Relaxed structures from a DFT study of MoNF3 adsorbed on Mo/N-terminated β-Mo2N(001)

They can include metastable forms and reference structures, such as a clean host or a free molecule. Learned potentials proposed many of the starting structures, and made any amorphous part.

A slab (F3Mo73N37), relaxed in rev-vdW-DF2 with the first 72 atoms held:
113
Lattice="12.0037 0 0 -3.0009 9.0027 0 0 0 27.5" pbc="T T F"
Mo 1.511 1.5 6
Mo 7.512 1.5 6
Mo -1.49 4.501 6
Mo 4.511 4.501 6
Mo 1.51 7.502 6
Mo 7.512 7.502 6
N 0.01 0 6.094
N 6.012 0 6.094
N 3.011 3.001 6.094
N 9.013 3.001 6.094
N 0.01 6.002 6.094
N 6.012 6.002 6.094
Mo 4.511 1.5 6.189
Mo 10.513 1.5 6.189
Mo 1.511 4.501 6.189
Mo 7.512 4.501 6.189
Mo -1.49 7.502 6.189
Mo 4.511 7.502 6.189
Mo 3.011 0 7.997
Mo 9.013 0 7.997
Mo 0.01 3.001 7.997
Mo 6.012 3.001 7.997
Mo 3.011 6.002 7.997
Mo 9.013 6.002 7.997
N 1.511 1.5 8.091
N 7.512 1.5 8.091
N -1.49 4.501 8.091
N 4.511 4.501 8.091
N 1.51 7.502 8.091
N 7.512 7.502 8.091
Mo 0.01 0 8.185
Mo 6.012 0 8.185
Mo 3.011 3.001 8.185
Mo 9.013 3.001 8.185
Mo 0.01 6.002 8.185
Mo 6.012 6.002 8.185
Mo 4.511 1.5 9.993
Mo 10.513 1.5 9.993
Mo 1.511 4.501 9.993
Mo 7.512 4.501 9.993
Mo -1.49 7.502 9.993
Mo 4.511 7.502 9.993
N 3.011 0 10.088
N 9.013 0 10.088
N 0.01 3.001 10.088
N 6.012 3.001 10.088
N 3.011 6.002 10.088
N 9.013 6.002 10.088
Mo 1.511 1.5 10.182
Mo 7.512 1.5 10.182
Mo -1.49 4.501 10.182
Mo 4.511 4.501 10.182
Mo 1.51 7.502 10.182
Mo 7.512 7.502 10.182
Mo 0.01 0 11.99
Mo 6.012 0 11.99
Mo 3.011 3.001 11.99
Mo 9.013 3.001 11.99
Mo 0.01 6.002 11.99
Mo 6.012 6.002 11.99
N 4.511 1.5 12.084
N 10.513 1.5 12.084
N 1.511 4.501 12.084
N 7.512 4.501 12.084
N -1.49 7.502 12.084
N 4.511 7.502 12.084
Mo 3.011 0 12.178
Mo 9.013 0 12.178
Mo 0.01 3.001 12.178
Mo 6.012 3.001 12.178
Mo 3.011 6.002 12.178
Mo 9.013 6.002 12.178
N 9.021 3 14.039
N 6.008 6.009 14.038
N -2.976 8.989 14.049
N 6.003 0.019 14.052
Mo 7.52 1.526 14.146
N 3.012 3.005 14.056
Mo 4.527 4.514 14.148
Mo 10.507 4.481 14.123
N 0.015 6.002 14.052
Mo 7.492 7.492 14.123
Mo 1.524 1.492 14.156
Mo 10.514 1.476 14.249
Mo 7.495 4.486 14.247
Mo -1.443 7.537 14.248
Mo 1.505 7.508 14.156
Mo 4.489 1.488 14.267
Mo 1.512 4.503 14.261
Mo 4.51 7.526 14.253
Mo 0.017 0.032 16.038
Mo 9.014 0.016 15.961
Mo 0.024 3 15.965
Mo 2.961 2.985 16.048
Mo 0.041 6.012 16.044
Mo 3.009 5.996 15.968
Mo 0.013 9 15.971
Mo 3 8.953 16.04
Mo 6.025 3.025 16.079
Mo 8.94 3.048 16.111
Mo 6.066 5.938 16.11
Mo 9.002 5.984 16.107
N -1.417 4.462 16.236
N 7.489 7.57 16.24
N 7.491 1.45 16.263
N 4.446 4.503 16.26
N 1.52 1.477 16.358
N 1.502 7.502 16.355
Mo 7.62 4.608 17.997
N 8.861 5.84 18.113
F 8.886 3.019 18.204
F 6.071 3.071 18.178
F 6.038 5.883 18.204

A slab (F3Mo73N37), relaxed in rev-vdW-DF2 with the first 72 atoms held:
113
Lattice="12.0037 0 0 -3.0009 9.0027 0 0 0 27.5" pbc="T T F"
Mo 1.511 1.5 6
Mo 7.512 1.5 6
Mo -1.49 4.501 6
Mo 4.511 4.501 6
Mo 1.51 7.502 6
Mo 7.512 7.502 6
N 0.01 0 6.094
N 6.012 0 6.094
N 3.011 3.001 6.094
N 9.013 3.001 6.094
N 0.01 6.002 6.094
N 6.012 6.002 6.094
Mo 4.511 1.5 6.189
Mo 10.513 1.5 6.189
Mo 1.511 4.501 6.189
Mo 7.512 4.501 6.189
Mo -1.49 7.502 6.189
Mo 4.511 7.502 6.189
Mo 3.011 0 7.997
Mo 9.013 0 7.997
Mo 0.01 3.001 7.997
Mo 6.012 3.001 7.997
Mo 3.011 6.002 7.997
Mo 9.013 6.002 7.997
N 1.511 1.5 8.091
N 7.512 1.5 8.091
N -1.49 4.501 8.091
N 4.511 4.501 8.091
N 1.51 7.502 8.091
N 7.512 7.502 8.091
Mo 0.01 0 8.185
Mo 6.012 0 8.185
Mo 3.011 3.001 8.185
Mo 9.013 3.001 8.185
Mo 0.01 6.002 8.185
Mo 6.012 6.002 8.185
Mo 4.511 1.5 9.993
Mo 10.513 1.5 9.993
Mo 1.511 4.501 9.993
Mo 7.512 4.501 9.993
Mo -1.49 7.502 9.993
Mo 4.511 7.502 9.993
N 3.011 0 10.088
N 9.013 0 10.088
N 0.01 3.001 10.088
N 6.012 3.001 10.088
N 3.011 6.002 10.088
N 9.013 6.002 10.088
Mo 1.511 1.5 10.182
Mo 7.512 1.5 10.182
Mo -1.49 4.501 10.182
Mo 4.511 4.501 10.182
Mo 1.51 7.502 10.182
Mo 7.512 7.502 10.182
Mo 0.01 0 11.99
Mo 6.012 0 11.99
Mo 3.011 3.001 11.99
Mo 9.013 3.001 11.99
Mo 0.01 6.002 11.99
Mo 6.012 6.002 11.99
N 4.511 1.5 12.084
N 10.513 1.5 12.084
N 1.511 4.501 12.084
N 7.512 4.501 12.084
N -1.49 7.502 12.084
N 4.511 7.502 12.084
Mo 3.011 0 12.178
Mo 9.013 0 12.178
Mo 0.01 3.001 12.178
Mo 6.012 3.001 12.178
Mo 3.011 6.002 12.178
Mo 9.013 6.002 12.178
N 0.005 0.007 14.046
N 8.998 3.016 14.045
N 0.016 5.996 14.047
N 6.008 6.004 14.049
N 3.025 2.989 14.055
Mo -1.472 4.508 14.113
Mo 7.518 7.523 14.107
N 3.015 8.999 14.06
Mo 1.503 1.475 14.152
Mo 7.502 1.511 14.158
Mo 4.52 4.498 14.162
Mo -1.473 7.519 14.242
Mo 1.494 7.485 14.157
Mo 4.543 1.522 14.258
Mo 10.514 1.525 14.254
Mo 1.515 4.482 14.253
Mo 7.475 4.477 14.255
Mo 4.513 7.506 14.262
Mo 9.009 -0.001 15.959
Mo 0.015 3.006 15.959
Mo 3.023 3.023 16.045
Mo 6.005 2.999 15.975
Mo 9.01 2.963 16.035
Mo 3.015 6.007 15.967
Mo 5.976 5.992 16.042
Mo 9.021 6.016 16.044
Mo -0.009 8.971 16.02
Mo 6.033 0.021 16.053
Mo -0.04 6.095 16.136
Mo -2.892 8.956 16.134
N -1.469 4.448 16.218
N 7.454 7.534 16.211
N 1.543 1.537 16.281
N 7.504 1.516 16.347
N 4.513 4.498 16.35
N 1.564 7.514 16.283
N 9.175 6.175 18.066
Mo -1.595 7.398 18.11
F -0.021 6.054 18.207
F -2.931 8.979 18.205
F -0.814 8.174 19.667

A slab (F3Mo73N37), relaxed in rev-vdW-DF2 with the first 72 atoms held:
113
Lattice="12.0037 0 0 -3.0009 9.0027 0 0 0 27.5" pbc="T T F"
Mo 1.511 1.5 6
Mo 7.512 1.5 6
Mo -1.49 4.501 6
Mo 4.511 4.501 6
Mo 1.51 7.502 6
Mo 7.512 7.502 6
N 0.01 0 6.094
N 6.012 0 6.094
N 3.011 3.001 6.094
N 9.013 3.001 6.094
N 0.01 6.002 6.094
N 6.012 6.002 6.094
Mo 4.511 1.5 6.189
Mo 10.513 1.5 6.189
Mo 1.511 4.501 6.189
Mo 7.512 4.501 6.189
Mo -1.49 7.502 6.189
Mo 4.511 7.502 6.189
Mo 3.011 0 7.997
Mo 9.013 0 7.997
Mo 0.01 3.001 7.997
Mo 6.012 3.001 7.997
Mo 3.011 6.002 7.997
Mo 9.013 6.002 7.997
N 1.511 1.5 8.091
N 7.512 1.5 8.091
N -1.49 4.501 8.091
N 4.511 4.501 8.091
N 1.51 7.502 8.091
N 7.512 7.502 8.091
Mo 0.01 0 8.185
Mo 6.012 0 8.185
Mo 3.011 3.001 8.185
Mo 9.013 3.001 8.185
Mo 0.01 6.002 8.185
Mo 6.012 6.002 8.185
Mo 4.511 1.5 9.993
Mo 10.513 1.5 9.993
Mo 1.511 4.501 9.993
Mo 7.512 4.501 9.993
Mo -1.49 7.502 9.993
Mo 4.511 7.502 9.993
N 3.011 0 10.088
N 9.013 0 10.088
N 0.01 3.001 10.088
N 6.012 3.001 10.088
N 3.011 6.002 10.088
N 9.013 6.002 10.088
Mo 1.511 1.5 10.182
Mo 7.512 1.5 10.182
Mo -1.49 4.501 10.182
Mo 4.511 4.501 10.182
Mo 1.51 7.502 10.182
Mo 7.512 7.502 10.182
Mo 0.01 0 11.99
Mo 6.012 0 11.99
Mo 3.011 3.001 11.99
Mo 9.013 3.001 11.99
Mo 0.01 6.002 11.99
Mo 6.012 6.002 11.99
N 4.511 1.5 12.084
N 10.513 1.5 12.084
N 1.511 4.501 12.084
N 7.512 4.501 12.084
N -1.49 7.502 12.084
N 4.511 7.502 12.084
Mo 3.011 0 12.178
Mo 9.013 0 12.178
Mo 0.01 3.001 12.178
Mo 6.012 3.001 12.178
Mo 3.011 6.002 12.178
Mo 9.013 6.002 12.178
N 6.006 0.007 14.034
N 3.002 3.01 14.049
N 6.014 5.999 14.027
N 9.025 2.987 14.05
Mo 4.53 4.518 14.132
N 0.012 6.002 14.055
Mo 1.528 7.518 14.148
Mo 7.498 7.481 14.13
N -2.99 9 14.052
Mo 1.504 1.505 14.158
Mo 7.497 1.481 14.151
Mo 10.547 1.526 14.25
Mo -1.482 4.495 14.159
Mo 4.516 1.517 14.264
Mo 1.478 4.477 14.251
Mo 7.514 4.484 14.253
Mo -1.493 7.5 14.259
Mo 4.512 7.501 14.278
Mo 0.053 0.017 16.045
Mo 0.009 3.003 15.971
Mo 3.002 2.96 16.039
Mo 6.009 3.006 15.97
Mo 9.015 3.037 16.037
Mo -0.031 5.995 16.046
Mo 9.025 6.011 15.97
Mo -0.009 8.998 15.97
Mo 3.029 6.042 16.063
Mo 3.039 8.984 16.131
Mo 5.981 8.977 16.061
N 4.491 4.444 16.25
Mo 5.973 6.032 16.172
N 7.58 7.507 16.24
N 7.512 1.556 16.267
N 1.448 7.519 16.257
N 1.503 1.513 16.356
N -1.487 4.493 16.354
Mo 4.619 7.398 18.002
F 3.034 6.139 18.169
N 5.842 6.166 18.202
F 3.082 8.94 18.214
F 5.894 8.971 18.168
